Relaxed structures from a DFT study of Ga on Hf's site near the interface of amorphous HfO2 on amorphous InGaZn4O7

They can include metastable forms and reference structures, such as a clean host or a free molecule. Learned potentials proposed many of the starting structures, and made any amorphous part.

A periodic cell (Ga12Hf39In11O157Zn44, charge +3), relaxed in r2SCAN:
263
Lattice="11 0 0 0 11 0 0 0 26.5684" pbc="T T T"
O 4.407 8.614 0.097
O 2.956 6.465 0.647
O 10.934 7.122 0.566
In 1.442 2.535 0.871
O 6.738 8.956 0.95
O 9.693 9.496 0.899
Zn 7.333 7.113 1.133
Zn 0.115 10.803 1.052
O 6.17 5.556 1.323
O 1.888 10 1.283
Zn 2.865 8.376 1.417
Zn 5.915 1.801 1.45
O 1.262 4.496 1.483
O 5.187 10.985 1.506
In 7.97 10.503 1.622
O 10.836 1.575 2.035
Zn 4.407 6.019 1.979
Zn 3.318 0.071 2.103
Zn 10.15 7.925 2.199
O 7.775 1.452 2.307
O 2.619 1.856 2.475
O 5.378 3.264 2.564
Zn 5.503 9.154 2.551
O 8.872 4.135 2.683
Zn 6.91 4.379 2.718
Ga 9.277 2.369 2.786
O 8.399 7.262 2.793
O 4.202 7.808 2.859
Zn 1.451 5.191 3.228
O 3.444 5.42 3.611
O 7.028 9.961 3.592
Zn 0.969 1.849 3.726
In 3.712 3.222 3.748
O 0.095 6.526 3.655
O 10.242 9.183 3.92
O 3.983 10.568 3.962
In 9.041 5.72 4.13
Zn 5.769 0.249 4.392
O 1.699 3.537 4.435
O 9.94 1.887 4.519
Zn 8.199 8.724 4.503
O 7.074 4.883 4.625
Ga 3.594 7.042 4.622
O 2.179 8.368 4.56
Zn 10.139 10.954 4.721
Ga 0.396 7.97 4.777
O 5.019 2.075 5.021
O 1.27 0.309 5.084
Ga 2.74 10.042 5.155
Zn 6.372 3.356 5.498
O 8.251 7.195 5.675
O 5.054 7.399 5.689
Zn 1.043 4.698 5.921
O 10.043 4.972 5.868
Zn 9.562 3.075 6.116
Zn 6.513 6.147 6.107
O 8.868 10.393 6.087
O 2.385 6.112 6.246
O 5.993 10.862 6.386
Ga 1.182 1.356 6.643
O 0.086 7.95 6.586
O 7.762 2.432 6.737
Zn 5.353 8.991 6.746
Zn 4.668 1.325 6.77
Ga 7.678 0.514 6.936
O 0.459 3.002 6.925
O 5.357 4.528 6.873
O 3.291 9.505 6.875
In 9.464 6.575 7.333
Zn 10.173 9.583 7.349
O 2.853 1.143 7.397
Zn 3.704 5.308 7.472
Zn 1.991 7.681 7.55
O 0.112 0.291 7.71
O 7.622 5.545 7.97
In 6.593 3.672 8.43
O 6.34 8.353 8.35
O 5.226 2.048 8.508
Ga 2.677 10.475 8.466
Zn 0.644 3.893 8.718
O 10.699 5.586 8.733
O 9.374 8.407 8.73
O 7.707 0.286 8.751
O 3.498 6.91 8.823
O 2.612 4.16 8.878
O 1.496 9.091 8.875
Zn 3.32 2.374 9.213
Ga 0.259 0.93 9.446
Zn 4.629 8.366 9.449
Zn 5.773 0.568 9.602
In 6.741 6.481 9.615
O 4.22 10.269 9.595
O 2.067 0.796 9.833
O 10.675 2.6 9.804
In 7.685 9.364 9.806
O 5.358 4.908 10.029
In 10.896 8.928 10.252
Zn 8.288 1.366 10.444
O 7.384 3.131 10.413
In 3.302 5.533 10.429
O 10.135 10.885 10.403
Ga 10.291 5.923 10.468
O 8.437 6.133 10.88
O 6.047 8.024 10.869
O 6.904 0.013 11.1
O 4.088 2.116 11.071
O 0.534 7.145 11.068
Zn 5.603 3.38 11.371
In 3.395 0.017 11.514
O 8.932 8.888 11.492
Zn 8.425 4.283 11.649
O 10.432 4.559 11.721
Zn 10.754 2.631 11.758
O 1.663 9.864 11.992
O 2.309 4.617 12.063
O 3.718 6.931 12.068
Zn 2.066 7.994 12.146
O 9.096 1.594 12.317
Zn 9.454 10.626 12.264
Zn 2.741 2.7 12.372
Zn 8.309 7.405 12.54
Ga 5.172 7.962 12.593
O 4.792 9.787 12.636
O 1.03 1.843 12.94
Zn 6.499 10.789 12.976
Zn 0.577 5.454 13.059
O 5.17 4.034 13.171
O 6.562 7.067 13.444
O 3.673 0.9 13.508
O 8.203 4.108 13.572
Zn 3.519 5.152 13.579
O 1.416 7.122 13.721
Zn 1.136 10.871 13.684
O 6.564 1.629 13.805
Ga 8.304 2.275 13.9
O 9.528 6.664 13.871
O 10.28 9.958 13.868
Zn 6.512 5.111 13.969
Zn 10.756 8.093 14.311
O 7.316 9.629 14.318
O 2.973 3.205 14.352
O 10.946 4.286 14.626
Zn 4.095 10.207 14.58
Hf 4.831 2.245 14.685
O 4.522 8.219 14.733
O 2.181 9.647 14.872
Hf 1.15 2.712 14.954
O 9.381 1.522 15.209
Hf 9.288 5.263 15.339
O 3.141 5.723 15.413
Hf 8.912 10.28 15.442
O 1.103 0.82 15.459
Hf 2.476 7.63 15.471
Hf 6.555 7.87 15.547
O 7.271 5.909 15.619
O 4.802 0.673 15.988
O 5.103 3.75 16.056
O 0.551 7.478 16.098
O 8.186 3.742 16.202
O 8.543 8.373 16.176
O 7.617 0.392 16.578
O 10.626 9.81 16.55
Ga 1.481 10.362 16.666
O 1.816 3.269 16.79
O 5.394 6.604 17.016
O 5.841 9.12 16.992
Hf 3.37 4.608 17.123
Hf 8.724 2.062 17.218
O 9.67 5.942 17.196
O 2.758 8.79 17.185
Hf 6.59 4.733 17.362
Hf 10.198 7.959 17.537
Hf 5.861 0.062 17.657
O 1.865 0.6 17.973
O 10.232 3.417 18.109
Hf 4.416 7.968 18.151
O 10.123 0.923 18.257
O 7.235 2.868 18.319
O 2.936 6.239 18.257
Hf 0.901 2.221 18.499
O 4.879 4.296 18.495
O 7.62 5.807 18.832
O 8.589 8.613 18.854
O 0.027 9.279 18.926
O 7.467 0.268 19.026
O 4.69 9.905 18.951
O 5.081 1.507 19.204
O 2.312 3.787 19.178
Hf 9.565 5.098 19.198
O 0.203 6.662 19.184
Hf 9.33 10.492 19.627
O 5.54 7.405 19.791
Hf 1.814 5.676 20.034
Hf 4.175 3.247 20.081
Hf 7.596 7.554 20.187
Hf 7.2 1.993 20.281
O 8.626 3.631 20.399
O 0.636 1.987 20.506
Hf 1.094 8.882 20.489
Hf 4.367 0.001 20.559
O 2.712 7.567 20.595
O 2.394 10.401 20.592
O 8.987 1.148 20.808
O 10.943 4.64 20.759
O 8.994 6.383 20.947
O 5.895 3.411 21.107
O 3.354 1.703 21.215
O 3.548 4.996 21.185
O 10.889 10.43 21.162
O 8.372 9.523 21.31
O 6.183 0.527 21.435
Hf 10.022 2.746 21.57
Hf 4.662 7.381 21.646
Hf 1.588 0.785 21.903
O 4.726 9.439 21.864
O 6.713 7.946 22.099
O 10.966 8.001 22.079
O 1.383 5.938 22.313
Hf 10.226 5.906 22.47
O 5.759 5.88 22.619
Hf 6.651 9.986 22.638
O 7.871 2.535 22.707
O 1.707 3.209 22.944
Hf 6.499 4.055 22.949
Hf 9.909 9.87 22.898
O 10.822 1.198 22.996
O 1.641 9.726 23.048
Hf 2.91 4.674 23.121
O 10.3 3.951 23.219
O 3.568 7.273 23.358
O 8.268 5.453 23.491
Hf 1.539 7.703 23.491
O 4.598 3.5 23.634
O 8.281 10.881 23.57
O 2.372 0.993 23.844
O 8.839 8.248 23.781
Hf 7.103 7.088 24.086
O 5.72 0.663 24.267
Hf 0.528 2.485 24.527
O 10.949 6.728 24.495
O 6.091 8.918 24.46
Hf 7.717 1.466 24.662
O 2.432 5.675 24.841
O 10.777 9.682 24.792
Hf 4.05 1.898 24.859
Zn 9.1 4.119 24.859
O 7.147 3.555 24.984
Hf 1.846 10.425 25.086
O 9.5 2.164 25.151
O 5.606 6.11 25.242
O 2.149 8.395 25.307
Hf 3.9 7.133 25.469
O 2.402 2.936 25.616
O 10.965 4.122 25.743
Hf 9.836 8.097 25.667
O 3.683 0.056 25.795
O 8.145 7.034 25.927
Hf 5.565 10.184 26.039
O 0.779 0.917 26.053
O 7.309 0.341 26.319
Zn 5.921 4.437 26.275
O 5.161 2.641 26.4
Hf 1.076 5.655 26.41

A periodic cell (Ga12Hf39In11O157Zn44, net moment 1 μB), relaxed in r2SCAN:
263
Lattice="11 0 0 0 11 0 0 0 26.5684" pbc="T T T"
O 4.382 8.605 0.152
O 10.959 7.1 0.537
O 2.943 6.476 0.672
In 1.459 2.486 0.836
O 9.725 9.477 0.848
O 6.778 8.954 0.906
Zn 0.175 10.754 1.038
Zn 7.342 7.09 1.094
O 6.175 5.531 1.316
Zn 5.907 1.775 1.418
O 1.287 4.452 1.471
Zn 2.855 8.352 1.462
O 5.161 10.964 1.521
O 1.85 9.936 1.564
In 8.001 10.495 1.567
O 10.857 1.548 2.018
Zn 4.426 6.006 1.963
Zn 3.325 0.045 2.166
Zn 10.174 7.91 2.158
O 7.804 1.421 2.307
O 2.622 1.847 2.474
Zn 5.542 9.129 2.489
O 5.411 3.211 2.593
O 8.902 4.109 2.669
Zn 6.927 4.35 2.69
Ga 9.302 2.344 2.764
O 8.431 7.24 2.768
O 4.254 7.786 2.882
Zn 1.472 5.156 3.214
O 3.453 5.404 3.609
O 0.117 6.492 3.646
O 7.049 9.944 3.571
Zn 0.987 1.824 3.711
In 3.735 3.197 3.733
O 10.257 9.157 3.9
O 3.991 10.57 4.021
In 9.051 5.695 4.109
Zn 5.791 0.221 4.378
O 1.719 3.509 4.447
Zn 8.207 8.659 4.416
O 9.96 1.868 4.508
O 7.096 4.87 4.619
Ga 3.632 7.036 4.593
O 2.194 8.333 4.572
Zn 10.138 10.927 4.694
Ga 0.404 7.941 4.76
O 5.026 2.044 5.037
O 1.262 0.281 5.094
Ga 2.732 10.015 5.165
Zn 6.361 3.352 5.455
O 8.283 7.187 5.656
O 5.048 7.362 5.724
Zn 1.05 4.671 5.922
O 10.052 4.947 5.856
Zn 9.56 3.056 6.092
Zn 6.534 6.131 6.09
O 8.901 10.403 6.094
O 2.371 6.078 6.277
O 6.006 10.835 6.387
Ga 1.177 1.334 6.645
O 0.094 7.933 6.571
O 7.764 2.416 6.729
Zn 5.358 8.974 6.744
Zn 4.674 1.299 6.775
Ga 7.689 0.499 6.925
O 0.449 2.976 6.937
O 5.343 4.48 6.865
O 3.284 9.469 6.881
In 9.468 6.558 7.313
Zn 10.189 9.565 7.341
O 2.851 1.116 7.395
Zn 3.715 5.294 7.469
Zn 2.007 7.665 7.541
O 0.111 0.284 7.73
O 7.617 5.524 7.95
O 6.342 8.335 8.346
In 6.581 3.643 8.401
O 5.227 2.006 8.525
Ga 2.677 10.449 8.464
O 7.717 0.267 8.741
Zn 0.645 3.86 8.727
O 10.648 5.52 8.733
O 9.385 8.383 8.717
O 3.505 6.891 8.845
O 2.606 4.133 8.879
O 1.483 9.073 8.864
Zn 3.322 2.352 9.226
Ga 0.262 0.91 9.467
Zn 4.64 8.352 9.47
Zn 5.787 0.516 9.605
In 6.73 6.441 9.596
O 4.226 10.255 9.562
O 2.069 0.77 9.836
In 7.692 9.328 9.788
O 10.743 2.583 9.896
O 5.338 4.876 10
In 10.897 8.902 10.26
Zn 8.293 1.378 10.409
O 7.377 3.128 10.394
In 3.285 5.489 10.432
O 10.123 10.854 10.393
Ga 10.274 5.874 10.471
O 8.422 6.094 10.874
O 6.076 7.97 10.866
O 0.548 7.091 11.012
O 4.04 2.125 11.09
O 6.962 10.996 11.101
Zn 5.58 3.364 11.348
In 3.367 0.023 11.52
O 8.924 8.829 11.476
Zn 8.408 4.262 11.67
O 10.422 4.548 11.77
Zn 10.811 2.625 11.866
O 1.639 9.843 11.957
O 2.277 4.599 12.089
O 3.718 6.897 12.06
Zn 2.087 7.981 12.061
Zn 9.326 10.617 12.206
O 9.101 1.623 12.278
Zn 2.739 2.684 12.49
Zn 8.225 7.361 12.527
O 4.75 9.778 12.456
Ga 5.137 7.996 12.585
Zn 6.347 10.794 12.945
O 5.143 4.039 13.127
Zn 0.563 5.54 13.064
O 0.996 1.827 13.202
O 3.713 0.934 13.521
Zn 3.521 5.223 13.547
O 6.469 7.03 13.463
O 8.172 4.117 13.59
Zn 1.024 10.827 13.61
O 1.362 7.256 13.668
O 6.554 1.621 13.768
Ga 8.286 2.285 13.85
O 9.505 6.675 13.841
O 10.188 10.011 13.817
Zn 6.457 5.056 14.081
Zn 10.685 8.151 14.273
O 7.178 9.591 14.259
O 2.996 3.263 14.449
Hf 4.849 2.285 14.676
O 10.995 4.385 14.692
O 4.435 8.421 14.682
Zn 3.971 10.382 14.793
Hf 1.179 2.864 15.117
O 9.319 1.504 15.153
O 1.96 10.034 15.175
O 3.15 5.936 15.329
Hf 9.3 5.352 15.393
Hf 2.472 7.857 15.409
Hf 8.75 10.324 15.356
Hf 6.513 7.891 15.513
O 7.297 5.946 15.652
O 5.249 3.875 15.923
O 0.538 7.65 16.037
O 4.799 0.795 16.066
O 8.466 8.373 16.119
O 8.28 3.792 16.233
O 0.766 1.391 16.388
O 10.348 9.954 16.488
O 7.585 0.439 16.582
O 1.963 3.603 16.875
Ga 1.099 10.487 16.905
Hf 3.546 4.864 17.021
O 5.311 6.525 16.98
O 5.865 9.11 16.994
Hf 8.793 2.063 17.19
O 9.749 6.036 17.228
O 2.883 8.605 17.2
Hf 6.66 4.685 17.392
Hf 10.182 8.056 17.46
Hf 5.866 0.085 17.699
O 2.072 0.651 18.043
O 10.286 3.53 18.074
Hf 4.468 7.935 18.175
O 7.271 2.806 18.289
O 10.093 1.012 18.352
Hf 0.909 2.382 18.425
O 4.91 4.206 18.439
O 3.027 6.196 18.421
O 0.37 9.437 18.569
O 7.634 5.792 18.791
O 8.774 8.64 18.918
O 4.72 9.886 18.953
O 7.436 0.223 19.069
O 5.092 1.488 19.216
Hf 9.539 5.131 19.217
O 0.319 6.891 19.318
O 2.254 3.737 19.38
Hf 9.328 10.591 19.587
O 5.631 7.418 19.836
Hf 4.171 3.231 20.066
Hf 1.839 5.652 20.123
Hf 7.191 1.966 20.324
Hf 7.649 7.686 20.295
Hf 1.062 8.762 20.316
O 0.598 1.956 20.448
O 8.643 3.606 20.351
O 2.371 10.353 20.457
Hf 4.354 10.957 20.562
O 10.926 4.687 20.738
O 2.719 7.586 20.689
O 8.952 1.094 20.882
O 8.971 6.395 20.941
O 10.861 10.31 21.032
O 5.889 3.405 21.102
O 3.338 1.658 21.181
O 3.616 5.045 21.194
O 8.325 9.493 21.294
O 6.141 0.515 21.46
Hf 10.017 2.717 21.541
Hf 4.681 7.332 21.661
Hf 1.572 0.718 21.794
O 4.684 9.421 21.884
O 10.953 7.968 22.04
O 6.689 7.967 22.17
O 1.404 5.91 22.323
Hf 10.215 5.886 22.486
O 7.849 2.514 22.669
O 5.758 5.858 22.659
Hf 6.56 10.021 22.73
Hf 9.862 9.833 22.821
O 10.845 1.15 22.916
O 1.75 3.259 22.941
O 1.669 9.724 22.945
Hf 6.538 4.037 22.973
Hf 2.978 4.681 23.147
O 10.306 3.914 23.185
O 3.575 7.23 23.366
Hf 1.555 7.717 23.406
O 8.282 5.459 23.451
O 4.627 3.457 23.631
O 8.269 10.848 23.567
O 2.356 0.996 23.759
O 8.842 8.222 23.762
Hf 7.099 7.05 24.091
O 5.715 0.566 24.239
Hf 0.548 2.462 24.459
O 10.986 6.71 24.46
O 6.04 8.864 24.517
Hf 7.763 1.484 24.648
O 10.792 9.647 24.692
Hf 4.055 1.866 24.851
Zn 9.137 4.114 24.887
O 2.49 5.628 24.89
O 7.177 3.55 24.978
Hf 1.837 10.424 24.953
O 9.551 2.069 25.091
O 2.16 8.409 25.239
O 5.595 6.103 25.269
Hf 3.903 7.15 25.479
O 2.388 2.885 25.582
Hf 9.863 8.075 25.619
O 10.982 4.09 25.726
O 3.647 0.005 25.756
O 8.196 6.989 25.905
O 0.817 0.848 26.039
Hf 5.548 10.168 26.066
O 7.274 0.382 26.319
Zn 5.901 4.381 26.263
O 5.093 2.589 26.383
Hf 1.095 5.618 26.399

A periodic cell (Ga12Hf39In11O157Zn44, net moment 1 μB), relaxed in r2SCAN:
263
Lattice="11 0 0 0 11 0 0 0 26.5684" pbc="T T T"
O 4.398 8.581 0.145
O 10.946 7.083 0.57
O 2.943 6.457 0.692
In 1.409 2.506 0.849
O 6.76 8.945 0.942
O 9.71 9.462 0.881
Zn 0.128 10.766 1.044
Zn 7.346 7.095 1.127
O 6.168 5.545 1.336
Zn 5.934 1.76 1.434
O 1.875 9.963 1.365
O 1.267 4.465 1.493
Zn 2.858 8.353 1.459
O 5.162 10.972 1.508
In 7.995 10.471 1.616
O 10.825 1.546 2.028
Zn 4.423 6.018 1.997
Zn 3.311 0.06 2.118
Zn 10.165 7.907 2.187
O 7.785 1.418 2.324
O 2.598 1.848 2.467
O 5.367 3.23 2.523
Zn 5.52 9.133 2.526
O 8.875 4.114 2.682
Zn 6.9 4.348 2.712
Ga 9.278 2.352 2.787
O 8.42 7.256 2.789
O 4.217 7.8 2.891
Zn 1.467 5.184 3.223
O 3.452 5.41 3.623
O 7.031 9.952 3.588
Zn 0.97 1.847 3.714
In 3.719 3.204 3.721
O 0.111 6.521 3.653
O 10.253 9.19 3.905
O 3.976 10.594 3.981
In 9.029 5.715 4.122
Zn 5.775 0.248 4.373
O 1.71 3.527 4.439
O 9.953 1.889 4.521
Zn 8.212 8.722 4.487
O 7.068 4.896 4.615
Ga 3.594 7.039 4.633
O 2.181 8.376 4.558
Zn 10.148 10.951 4.731
Ga 0.398 7.974 4.766
O 5.03 2.08 5.011
O 1.263 0.31 5.083
Ga 2.737 10.049 5.159
Zn 6.365 3.378 5.489
O 8.269 7.21 5.665
O 5.044 7.399 5.712
Zn 1.047 4.716 5.906
O 10.044 4.982 5.854
Zn 9.565 3.089 6.112
Zn 6.519 6.164 6.1
O 8.881 10.393 6.092
O 2.388 6.128 6.234
O 6.001 10.87 6.369
Ga 1.184 1.384 6.626
O 0.095 7.965 6.572
O 7.768 2.441 6.717
Zn 5.351 9.005 6.747
Zn 4.681 1.336 6.762
Ga 7.686 0.522 6.923
O 0.468 3.032 6.914
O 5.337 4.519 6.864
O 3.292 9.515 6.874
In 9.458 6.609 7.321
O 2.855 1.155 7.367
Zn 10.211 9.604 7.373
Zn 3.71 5.339 7.47
Zn 1.996 7.721 7.543
O 0.07 0.362 7.684
O 7.61 5.569 7.95
O 6.338 8.383 8.343
In 6.572 3.697 8.418
O 5.227 2.051 8.499
Ga 2.676 10.51 8.46
O 7.701 0.308 8.734
Zn 0.648 3.924 8.707
O 10.684 5.602 8.704
O 9.394 8.425 8.734
O 3.488 6.958 8.816
O 1.443 9.163 8.816
O 2.61 4.189 8.863
Zn 3.328 2.407 9.213
Ga 0.242 0.981 9.426
Zn 4.637 8.407 9.476
Zn 5.755 0.586 9.632
In 6.729 6.508 9.598
O 4.198 10.303 9.586
O 2.05 0.849 9.806
O 10.659 2.65 9.789
In 7.703 9.384 9.794
O 5.337 4.938 9.987
In 10.934 8.994 10.301
Zn 8.285 1.412 10.396
O 7.379 3.178 10.388
In 3.283 5.573 10.42
Ga 10.284 5.972 10.436
O 10.108 10.928 10.362
O 8.432 6.171 10.848
O 6.066 8.046 10.863
O 0.567 7.161 11.002
O 6.934 0.031 11.087
O 4.096 2.139 11.053
Zn 5.598 3.419 11.355
In 3.336 0.062 11.542
O 8.946 8.908 11.48
Zn 8.419 4.335 11.644
O 10.42 4.624 11.705
Zn 10.778 2.704 11.75
O 1.598 9.888 11.935
O 2.293 4.681 12.049
O 3.725 6.965 12.037
Zn 2.092 8.043 12.113
Zn 9.402 10.684 12.222
O 9.095 1.661 12.254
Zn 2.758 2.771 12.365
Zn 8.286 7.429 12.527
O 4.729 9.811 12.548
Ga 5.151 8.015 12.606
O 1.053 1.959 12.932
Zn 6.393 10.797 12.938
Zn 0.53 5.57 13.045
O 5.163 4.096 13.12
O 6.54 7.065 13.414
O 3.647 0.942 13.519
O 8.185 4.143 13.561
Zn 3.52 5.241 13.558
O 6.513 1.651 13.703
O 1.392 7.222 13.678
Zn 1.042 10.996 13.672
Ga 8.246 2.31 13.807
O 9.532 6.707 13.845
O 10.228 10.028 13.822
Zn 6.494 5.11 14.007
Zn 10.742 8.174 14.285
O 7.216 9.617 14.276
O 3.038 3.308 14.356
O 10.945 4.397 14.64
Hf 4.82 2.245 14.659
O 4.503 8.288 14.679
Zn 4.033 10.289 14.665
Hf 1.214 2.9 14.971
O 2.079 9.841 15.049
O 9.181 1.499 15.143
Hf 9.306 5.372 15.398
O 3.131 5.837 15.393
Hf 8.809 10.317 15.374
O 0.807 1.096 15.465
Hf 2.463 7.771 15.464
Hf 6.53 7.887 15.491
O 7.284 5.944 15.621
O 4.828 0.713 16.016
O 5.195 3.786 15.98
O 0.527 7.551 16.057
O 8.507 8.37 16.115
O 8.261 3.82 16.249
O 10.469 9.91 16.49
O 7.611 0.353 16.638
Ga 1.191 10.662 16.581
O 1.917 3.379 16.83
Hf 3.483 4.697 17.045
O 5.345 6.456 17.02
O 5.853 9.051 16.993
Hf 8.767 2.064 17.169
O 2.872 8.513 17.248
O 9.723 6.018 17.26
Hf 6.624 4.688 17.376
Hf 10.166 8.05 17.465
Hf 5.865 0.013 17.68
O 1.837 0.64 17.957
O 10.284 3.475 18.063
Hf 4.47 7.86 18.178
O 10.065 0.981 18.31
O 7.243 2.755 18.28
O 3.008 6.095 18.409
Hf 0.903 2.254 18.52
O 4.904 4.161 18.474
O 7.636 5.734 18.84
O 0.037 9.352 18.818
O 8.611 8.576 18.867
O 4.725 9.815 18.968
O 7.419 0.148 19.091
O 5.075 1.424 19.219
Hf 9.565 5.062 19.208
O 2.281 3.67 19.352
O 0.336 6.792 19.354
Hf 9.332 10.496 19.596
O 5.609 7.323 19.851
Hf 4.173 3.162 20.073
Hf 1.865 5.603 20.101
Hf 7.197 1.894 20.261
Hf 7.636 7.561 20.254
O 8.633 3.543 20.364
Hf 1.039 8.716 20.372
O 0.597 1.901 20.525
O 2.379 10.257 20.555
Hf 4.346 10.895 20.562
O 2.741 7.513 20.679
O 10.932 4.606 20.763
O 8.947 1.044 20.884
O 8.995 6.328 20.976
O 5.907 3.322 21.113
O 10.888 10.302 21.135
O 3.329 1.592 21.206
O 3.628 4.976 21.21
O 8.364 9.431 21.313
O 6.146 0.466 21.465
Hf 9.988 2.66 21.573
Hf 4.676 7.297 21.661
Hf 1.571 0.643 21.844
O 4.707 9.366 21.9
O 10.977 7.929 22.083
O 6.705 7.904 22.158
O 1.414 5.87 22.347
Hf 10.26 5.827 22.476
O 5.776 5.808 22.672
Hf 6.61 9.948 22.68
O 7.909 2.49 22.754
Hf 6.528 3.978 22.942
Hf 9.881 9.779 22.861
O 10.846 1.124 22.988
O 1.802 3.227 23.013
O 1.679 9.678 23.057
O 10.344 3.871 23.213
Hf 3.009 4.671 23.158
O 3.584 7.182 23.391
O 8.287 5.362 23.526
Hf 1.566 7.668 23.46
O 4.647 3.418 23.637
O 8.28 10.795 23.593
O 2.358 0.948 23.814
O 8.86 8.15 23.772
Hf 7.107 7.013 24.09
O 5.736 0.569 24.265
Hf 0.583 2.429 24.482
O 10.996 6.662 24.508
O 6.084 8.842 24.509
Hf 7.754 1.409 24.663
Hf 4.039 1.81 24.806
O 10.776 9.616 24.759
Zn 9.142 4.051 24.861
O 2.503 5.589 24.916
O 7.139 3.48 25.027
O 9.526 2.105 25.148
Hf 1.836 10.372 25.055
O 5.604 6.072 25.274
O 2.151 8.345 25.299
Hf 3.909 7.11 25.503
O 2.46 2.83 25.648
Hf 9.853 8.033 25.651
O 0.027 4.043 25.755
O 3.679 10.985 25.768
O 8.172 6.971 25.928
O 0.787 0.856 26.043
Hf 5.574 10.131 26.067
O 7.303 0.332 26.343
Zn 5.919 4.415 26.297
O 5.203 2.598 26.354
Hf 1.095 5.62 26.412
